Relaxed structures from a DFT study of Ti(N(CH3)2)2(HCl)(NH)Cl adsorbed on N/Ti-terminated TiN(100)

They can include metastable forms and reference structures, such as a clean host or a free molecule. Learned potentials proposed many of the starting structures, and made any amorphous part.

A slab (C4Cl2H14N63Ti61), relaxed in rev-vdW-DF2 with the first 60 atoms held:
144
Lattice="12.3329 0 0 -5.8037 10.882 0 0 0 25" pbc="T T F"
N 0.01 0 6
Ti 7.627 0.363 6
N 2.912 0.726 6
Ti 10.529 1.088 6
N 5.814 1.451 6
Ti 1.098 1.814 6
N 8.716 2.176 6
Ti 4 2.539 6
N -0.715 2.902 6
Ti 6.902 3.265 6
N 2.186 3.627 6
Ti 9.804 3.99 6
N 5.088 4.353 6
Ti 0.373 4.715 6
N 7.99 5.078 6
Ti 3.275 5.441 6
N -1.441 5.804 6
Ti 6.177 6.167 6
N 1.461 6.529 6
Ti -3.255 6.892 6
N 4.363 7.255 6
Ti -0.353 7.617 6
N 7.265 7.98 6
Ti 2.549 8.343 6
N -2.166 8.706 6
Ti 5.451 9.068 6
N 0.736 9.431 6
Ti -3.98 9.794 6
N 3.637 10.156 6
Ti -1.078 10.519 6
Ti 0.01 0 8.115
N 7.627 0.363 8.115
Ti 2.912 0.726 8.115
N 10.529 1.088 8.115
Ti 5.814 1.451 8.115
N 1.098 1.814 8.115
Ti 8.716 2.176 8.115
N 4 2.539 8.115
Ti -0.715 2.902 8.115
N 6.902 3.265 8.115
Ti 2.186 3.627 8.115
N 9.804 3.99 8.115
Ti 5.088 4.353 8.115
N 0.373 4.715 8.115
Ti 7.99 5.078 8.115
N 3.275 5.441 8.115
Ti -1.441 5.804 8.115
N 6.177 6.167 8.115
Ti 1.461 6.529 8.115
N -3.255 6.892 8.115
Ti 4.363 7.255 8.115
N -0.353 7.617 8.115
Ti 7.265 7.98 8.115
N 2.549 8.343 8.115
Ti -2.166 8.706 8.115
N 5.451 9.068 8.115
Ti 0.736 9.431 8.115
N -3.98 9.794 8.115
Ti 3.637 10.156 8.115
N -1.078 10.519 8.115
N 0.009 0.005 10.243
Ti 7.631 0.361 10.215
N 2.907 0.727 10.243
Ti 10.547 1.115 10.232
N 5.813 1.451 10.241
Ti 1.083 1.844 10.231
N 8.721 2.179 10.243
Ti 3.988 2.546 10.223
Ti 6.906 3.26 10.219
Ti 9.84 3.994 10.223
N 5.085 4.356 10.243
N 7.993 5.077 10.245
Ti 3.241 5.44 10.231
Ti 6.171 6.173 10.216
Ti -3.228 6.876 10.229
N 4.358 7.253 10.243
Ti -0.339 7.584 10.223
N 7.269 7.978 10.244
Ti 2.534 8.315 10.232
N -2.164 8.704 10.245
Ti 5.446 9.071 10.217
N 0.736 9.425 10.243
Ti -3.989 9.795 10.216
N 3.637 10.157 10.248
Ti -1.072 10.518 10.219
N -0.71 2.911 10.258
N 2.178 3.632 10.267
N -1.438 5.802 10.262
N 1.456 6.52 10.258
Ti 0.362 4.722 10.406
Ti 2.916 0.707 12.229
Ti 5.809 1.454 12.233
Ti 8.693 2.166 12.235
Ti 5.106 4.357 12.229
Ti 7.976 5.074 12.229
Ti 4.379 7.259 12.237
Ti 7.267 7.979 12.234
Ti -2.17 8.72 12.229
Ti 0.734 9.456 12.235
Ti 3.639 10.156 12.233
Ti -5.79 10.866 12.237
N 1.106 1.792 12.348
N 9.772 3.978 12.315
N 3.297 5.444 12.348
N -0.357 7.651 12.316
N 7.626 0.364 12.387
N 10.514 1.067 12.372
N 4.026 2.524 12.353
Ti -0.748 2.852 12.408
N 6.903 3.264 12.389
Ti 2.254 3.586 12.353
N 6.176 6.167 12.389
Ti 1.49 6.581 12.408
N -3.282 6.908 12.385
N 2.562 8.366 12.372
N 5.452 9.068 12.387
N -3.981 9.794 12.389
N -1.078 10.519 12.389
N 0.372 4.716 12.488
Ti -1.495 5.837 12.482
Ti 0.254 4.787 14.454
N -1.336 5.742 14.474
N -0.787 2.858 14.618
N 1.469 6.61 14.618
H 0.828 1.482 14.817
H 9.657 3.806 14.807
H 3.442 5.829 14.816
H -0.254 7.835 14.808
H 9.617 2.006 14.946
Cl 2.407 3.493 14.949
H 11.52 0.758 14.958
H 3.31 7.617 14.961
H 1.318 8.712 14.952
C -0.185 1.647 15.194
C 10.192 2.931 15.188
H -1.972 6.123 15.181
C 2.82 6.646 15.195
C 0.769 7.771 15.191
H -0.137 1.711 16.3
H 10.23 2.993 16.293
H 2.786 6.57 16.3
H 0.73 7.705 16.296
H 1.432 4.074 16.751
Cl 0.396 4.699 17.297
